Relaxed structures from a DFT study of N2 adsorbed on bare θ-TaN(0001), ending in Ta

They can include metastable forms and reference structures, such as a clean host or a free molecule. Learned potentials proposed many of the starting structures, and made any amorphous part.

A slab (N38Ta48), relaxed in rev-vdW-DF2 with the first 36 atoms held:
86
Lattice="10.1844 0 0 -5.0922 8.8199 0 0 0 26.0884" pbc="T T F"
Ta 0 0 5.017
Ta 5.092 0 5.017
Ta 2.546 1.47 5.017
Ta 7.638 1.47 5.017
Ta 0 2.94 5.017
Ta 5.092 2.94 5.017
Ta -2.546 4.41 5.017
Ta 2.546 4.41 5.017
Ta 0 5.88 5.017
Ta 5.092 5.88 5.017
Ta -2.546 7.35 5.017
Ta 2.546 7.35 5.017
N 3.394 0 6.462
N 8.487 0 6.462
N 0.849 1.47 6.462
N 5.941 1.47 6.462
N -1.698 2.94 6.462
N 3.395 2.94 6.462
N 0.849 4.41 6.462
N 5.941 4.41 6.462
N -1.698 5.88 6.462
N 3.394 5.88 6.462
N -4.243 7.35 6.462
N 0.849 7.35 6.462
Ta 0 0 7.907
Ta 5.092 0 7.907
Ta 2.546 1.47 7.907
Ta 7.638 1.47 7.907
Ta 0 2.94 7.907
Ta 5.092 2.94 7.907
Ta -2.546 4.41 7.907
Ta 2.546 4.41 7.907
Ta 0 5.88 7.907
Ta 5.092 5.88 7.907
Ta -2.546 7.35 7.907
Ta 2.546 7.35 7.907
N 3.396 0 9.35
N 8.489 0.003 9.358
N 0.844 1.469 9.358
N 5.945 1.471 9.356
N -1.699 2.943 9.362
N 3.394 2.937 9.352
N 0.845 4.407 9.356
N 5.945 4.409 9.357
N -1.699 5.875 9.357
N 3.393 5.878 9.351
N 0.851 7.349 9.352
N -4.245 7.352 9.357
Ta 0 0.001 10.816
Ta 5.099 0.002 10.796
Ta 2.542 1.468 10.8
Ta 7.643 1.474 10.816
Ta -0.005 2.937 10.817
Ta 5.094 2.938 10.803
Ta -2.546 4.41 10.821
Ta 2.541 4.404 10.797
Ta 0.001 5.878 10.803
Ta 5.087 5.879 10.797
Ta -2.542 7.353 10.797
Ta 2.55 7.353 10.801
N 3.415 0.012 12.193
N 8.496 -0.001 12.244
N 0.843 1.46 12.243
N 5.947 1.471 12.218
N 3.386 2.928 12.216
N 0.844 4.404 12.219
N 5.936 4.41 12.221
N -1.695 5.882 12.22
N 3.371 5.869 12.194
N 5.942 7.346 12.217
N 0.863 7.351 12.216
N -1.704 2.952 12.255
Ta 5.108 0.006 13.674
Ta 2.552 1.478 13.672
Ta 7.651 1.475 13.708
Ta -0.012 2.927 13.709
Ta 5.073 2.911 13.677
Ta 2.534 4.396 13.676
Ta 5.01 5.833 13.658
Ta 0.033 5.875 13.677
Ta -2.47 7.397 13.657
Ta 2.531 7.351 13.677
Ta -2.586 4.482 13.771
Ta 5.135 8.738 13.752
N -3.464 5.998 14.985
N -4.154 7.193 15.019

A slab (N38Ta48), relaxed in vdW-DF2 with the first 36 atoms held:
86
Lattice="10.427 0 0 -5.2135 9.03 0 0 0 26.7098" pbc="T T F"
Ta 0 0 5.136
Ta 5.214 0 5.136
Ta 2.606 1.505 5.136
Ta 7.82 1.505 5.136
Ta 0 3.01 5.136
Ta 5.214 3.01 5.136
Ta -2.606 4.515 5.136
Ta 2.606 4.515 5.136
Ta 0 6.02 5.136
Ta 5.213 6.02 5.136
Ta -2.606 7.525 5.136
Ta 2.606 7.525 5.136
N 3.475 0 6.616
N 8.689 0 6.616
N 0.869 1.505 6.616
N 6.083 1.505 6.616
N -1.738 3.01 6.616
N 3.475 3.01 6.616
N 0.869 4.515 6.616
N 6.083 4.515 6.616
N -1.738 6.02 6.616
N 3.475 6.02 6.616
N -4.345 7.525 6.616
N 0.869 7.525 6.616
Ta 0 0 8.095
Ta 5.214 0 8.095
Ta 2.606 1.505 8.095
Ta 7.82 1.505 8.095
Ta 0 3.01 8.095
Ta 5.214 3.01 8.095
Ta -2.606 4.515 8.095
Ta 2.606 4.515 8.095
Ta 0 6.02 8.095
Ta 5.213 6.02 8.095
Ta -2.606 7.525 8.095
Ta 2.606 7.525 8.095
N 3.477 -0.001 9.573
N 8.691 0.003 9.581
N 0.864 1.504 9.581
N 6.086 1.506 9.578
N -1.74 3.013 9.585
N 3.474 3.008 9.575
N 0.865 4.512 9.578
N 6.086 4.514 9.581
N -1.74 6.016 9.581
N 3.474 6.018 9.574
N -4.346 7.526 9.579
N 0.871 7.524 9.574
Ta -0.001 0.001 11.076
Ta 5.22 0.001 11.053
Ta 2.602 1.502 11.056
Ta 7.824 1.509 11.074
Ta -0.005 3.009 11.074
Ta 5.215 3.007 11.061
Ta -2.608 4.516 11.082
Ta 2.602 4.51 11.054
Ta 0.001 6.018 11.061
Ta 5.211 6.019 11.057
Ta -2.605 7.526 11.057
Ta 2.611 7.528 11.057
N 3.491 0.004 12.475
N 8.698 0.002 12.528
N 0.861 1.496 12.526
N 6.086 1.504 12.5
N -1.744 3.02 12.54
N 3.465 2.995 12.498
N 0.866 4.51 12.501
N 6.067 4.515 12.508
N -1.731 6.031 12.507
N 3.46 6.008 12.475
N 0.887 7.525 12.499
N 6.08 7.527 12.501
Ta 5.239 0.011 14.008
Ta 2.611 1.521 14.002
Ta 7.837 1.503 14.042
Ta -0.01 2.988 14.043
Ta 5.183 2.972 14.01
Ta 2.584 4.494 14.011
Ta 0.046 6.02 14.009
Ta 5.083 5.961 13.999
Ta 2.585 7.53 14.006
Ta -2.497 7.609 13.999
Ta -2.627 4.548 14.105
Ta 5.261 8.939 14.081
N 6.902 6.102 15.225
N 6.205 7.309 15.371

A slab (N38Ta48), relaxed in RPBE with the first 36 atoms held:
86
Lattice="10.2676 0 0 -5.1338 8.892 0 0 0 26.3016" pbc="T T F"
Ta 0 0 5.058
Ta 5.134 0 5.058
Ta 2.566 1.482 5.058
Ta 7.7 1.482 5.058
Ta 0 2.964 5.058
Ta 5.134 2.964 5.058
Ta -2.566 4.446 5.058
Ta 2.566 4.446 5.058
Ta 0 5.928 5.058
Ta 5.134 5.928 5.058
Ta -2.566 7.41 5.058
Ta 2.566 7.41 5.058
N 3.422 0 6.515
N 8.556 0 6.515
N 0.856 1.482 6.515
N 5.99 1.482 6.515
N -1.712 2.964 6.515
N 3.422 2.964 6.515
N 0.856 4.446 6.515
N 5.99 4.446 6.515
N -1.712 5.928 6.515
N 3.422 5.928 6.515
N -4.278 7.41 6.515
N 0.856 7.41 6.515
Ta 0 0 7.971
Ta 5.134 0 7.971
Ta 2.566 1.482 7.971
Ta 7.7 1.482 7.971
Ta 0 2.964 7.971
Ta 5.134 2.964 7.971
Ta -2.566 4.446 7.971
Ta 2.566 4.446 7.971
Ta 0 5.928 7.971
Ta 5.134 5.928 7.971
Ta -2.566 7.41 7.971
Ta 2.566 7.41 7.971
N 3.423 0 9.427
N 8.559 0.002 9.434
N 0.851 1.48 9.434
N 5.993 1.483 9.432
N -1.713 2.966 9.439
N 3.421 2.961 9.428
N 0.852 4.443 9.432
N 5.993 4.445 9.434
N -1.713 5.923 9.434
N 3.421 5.926 9.428
N -4.28 7.412 9.433
N 0.858 7.409 9.428
Ta -0.001 0.001 10.905
Ta 5.14 0.001 10.884
Ta 2.563 1.48 10.887
Ta 7.705 1.486 10.904
Ta -0.005 2.962 10.905
Ta 5.135 2.962 10.89
Ta -2.567 4.445 10.91
Ta 2.562 4.441 10.885
Ta 0 5.926 10.891
Ta 5.13 5.927 10.886
Ta -2.563 7.412 10.886
Ta 2.571 7.413 10.889
N 3.441 0.01 12.293
N 8.565 0.001 12.341
N 0.849 1.473 12.34
N 5.994 1.481 12.316
N 3.415 2.95 12.312
N 0.853 4.441 12.316
N 5.984 4.447 12.321
N -1.71 5.931 12.32
N 3.401 5.917 12.293
N 0.871 7.409 12.313
N 5.99 7.407 12.316
N -1.717 2.973 12.354
Ta 5.149 0.007 13.784
Ta 2.572 1.491 13.781
Ta 7.715 1.484 13.819
Ta -0.012 2.947 13.821
Ta 5.108 2.928 13.786
Ta 2.553 4.433 13.786
Ta 0.042 5.925 13.786
Ta 5.05 5.885 13.774
Ta 2.551 7.411 13.786
Ta -2.493 7.461 13.774
Ta -2.607 4.517 13.881
Ta 5.177 8.811 13.861
N 6.784 6.032 15.101
N 6.092 7.231 15.159
